Relaxed surfaces of HfPbO4 (P21212)

Miller indices refer to the conventional cell with roughly a = 4.9 Å, b = 5.4 Å, c = 5.9 Å. A slab's termination, or an adsorbate's site, needn't be the most stable one. Unless it was free, the lattice is the bulk crystal's, which may come from another functional.

A (001) slab (4 Hf, 16 O and 4 Pb atoms), relaxed in r2SCAN with the first 8 atoms held:
24
Lattice="5.0119 0 0 0 5.2799 0 0 0 25.5421" pbc="T T F"
O 1.287 1.521 6.24
O 3.723 3.757 6.241
Pb 2.506 0 6.931
Pb 0 2.64 7.578
O 3.868 0.965 8.208
O 1.142 4.316 8.207
O 1.148 1.658 9.321
O 3.864 3.621 9.321
Hf 0.001 0.001 9.849
Hf 2.507 2.639 10.464
O 3.649 0.978 10.992
O 1.352 4.29 10.996
O 1.369 1.703 12.111
O 3.634 3.563 12.117
Pb 2.502 5.274 12.714
Pb 5.011 2.634 13.425
O 3.865 0.958 14.033
O 1.15 4.305 14.042
O 1.183 1.562 15.123
O 3.825 3.709 15.125
Hf 5.006 5.279 15.77
Hf 2.499 2.641 16.109
O 3.732 1.202 16.789
O 1.266 4.073 16.794

A (001) slab with H added as an adsorbate (1 H, 4 Hf, 16 O and 4 Pb atoms), relaxed in r2SCAN with the first 8 atoms held:
25
Lattice="5.0119 0 0 0 5.2799 0 0 0 25.5421" pbc="T T F"
O 1.287 1.521 6.24
O 3.723 3.757 6.241
Pb 2.506 0 6.931
Pb 0 2.64 7.578
O 3.868 0.965 8.208
O 1.142 4.316 8.207
O 1.148 1.658 9.321
O 3.864 3.621 9.321
Hf 0.009 0.003 9.84
Hf 2.498 2.651 10.453
O 3.69 1.015 10.983
O 1.287 4.255 11.046
O 1.411 1.646 12.097
O 3.53 3.581 12.145
Pb 2.586 0.062 12.735
Pb 0.092 2.773 13.373
O 4.05 0.928 14.035
O 1.468 4.384 14.421
O 1.208 1.805 15.339
O 4.031 3.849 15.449
Hf 0.026 0.28 15.797
Hf 2.309 3.244 16.064
O 3.553 1.444 16.887
O 1.345 4.614 17.071
H 2.889 0.83 17.252

A (001) slab with H added as an adsorbate (1 H, 4 Hf, 16 O and 4 Pb atoms), relaxed in r2SCAN with the first 8 atoms held:
25
Lattice="5.0119 0 0 0 5.2799 0 0 0 25.5421" pbc="T T F"
O 3.74 1.201 6.24
O 1.273 4.079 6.24
Hf 2.507 2.64 6.913
Hf 0.001 0 7.267
O 1.186 1.571 7.9
O 3.83 3.707 7.901
O 3.863 0.957 9.004
O 1.151 4.321 9.003
Pb 0.002 2.638 9.575
Pb 2.493 0.015 10.367
O 1.373 1.745 10.908
O 3.628 3.551 10.887
O 3.676 0.946 12.085
O 1.33 4.308 12.096
Hf 2.537 2.674 12.467
Hf 4.936 5.171 13.397
O 3.879 3.482 13.705
O 1.341 1.523 13.799
H 2.14 1.186 14.308
O 3.72 0.846 14.879
O 1.071 4.294 14.955
Pb 4.873 2.593 15.653
Pb 2.405 5.17 16.559
O 1.119 1.544 16.911
O 3.698 3.573 17.037

A (001) slab with H added as an adsorbate (1 H, 4 Hf, 16 O and 4 Pb atoms), relaxed in r2SCAN with the first 8 atoms held:
25
Lattice="5.0119 0 0 0 5.2799 0 0 0 25.5421" pbc="T T F"
O 3.74 1.201 6.24
O 1.273 4.079 6.24
Hf 2.507 2.64 6.913
Hf 0.001 0 7.267
O 1.186 1.571 7.9
O 3.83 3.707 7.901
O 3.863 0.957 9.004
O 1.151 4.321 9.003
Pb 0.001 2.643 9.607
Pb 2.513 5.275 10.33
O 1.363 1.696 10.924
O 3.631 3.551 10.929
O 1.331 4.266 11.992
O 3.636 0.966 12.08
Hf 2.455 2.633 12.573
Hf 4.995 5.215 13.188
O 1.182 1.539 13.734
O 3.88 3.541 13.694
O 1.288 4.135 14.686
O 3.975 0.75 14.913
Pb 0.013 2.547 15.358
Pb 2.612 4.969 16.217
O 1.394 1.646 16.826
O 4.033 3.464 16.922
H 0.96 1.639 17.69

A (001) slab with H added as an adsorbate (1 H, 4 Hf, 16 O and 4 Pb atoms, net moment 1 μB), relaxed in r2SCAN with the first 8 atoms held:
25
Lattice="5.0119 0 0 0 5.2799 0 0 0 25.5421" pbc="T T F"
O 3.74 1.201 6.24
O 1.273 4.079 6.24
Hf 2.507 2.64 6.913
Hf 0.001 0 7.267
O 1.186 1.571 7.9
O 3.83 3.707 7.901
O 3.863 0.957 9.004
O 1.151 4.321 9.003
Pb 0.004 2.638 9.583
Pb 2.501 0.001 10.352
O 1.42 1.755 10.886
O 3.652 3.576 10.896
O 3.711 0.996 12.074
O 1.384 4.354 12.121
Hf 2.552 2.65 12.518
Hf 0 0.077 13.311
O 1.167 1.773 13.685
O 3.832 3.667 13.776
H 2.248 4.185 14.477
O 1.4 4.464 14.897
O 4.024 0.872 14.996
Pb 0.097 2.637 15.532
Pb 2.686 0.095 16.664
O 1.668 2.01 16.773
O 4.243 3.861 16.97

A (001) slab with H added as an adsorbate (1 H, 4 Hf, 16 O and 4 Pb atoms, net moment 1 μB), relaxed in r2SCAN with the first 8 atoms held:
25
Lattice="5.0119 0 0 0 5.2799 0 0 0 25.5421" pbc="T T F"
O 3.74 1.201 6.24
O 1.273 4.079 6.24
Hf 2.507 2.64 6.913
Hf 0.001 0 7.267
O 1.186 1.571 7.9
O 3.83 3.707 7.901
O 3.863 0.957 9.004
O 1.151 4.321 9.003
Pb 5.011 2.64 9.598
Pb 2.505 0.001 10.337
O 1.386 1.726 10.906
O 3.646 3.573 10.921
O 3.662 0.984 12.057
O 1.358 4.303 12.066
Hf 2.513 2.643 12.555
Hf 5.007 5.279 13.225
O 1.171 1.652 13.707
O 3.853 3.619 13.73
O 3.897 0.925 14.89
O 1.093 4.398 14.895
Pb 0.026 2.64 15.4
Pb 2.44 0.104 16.263
O 1.424 1.972 16.834
H 2.836 2.874 16.927
O 3.635 3.477 16.867
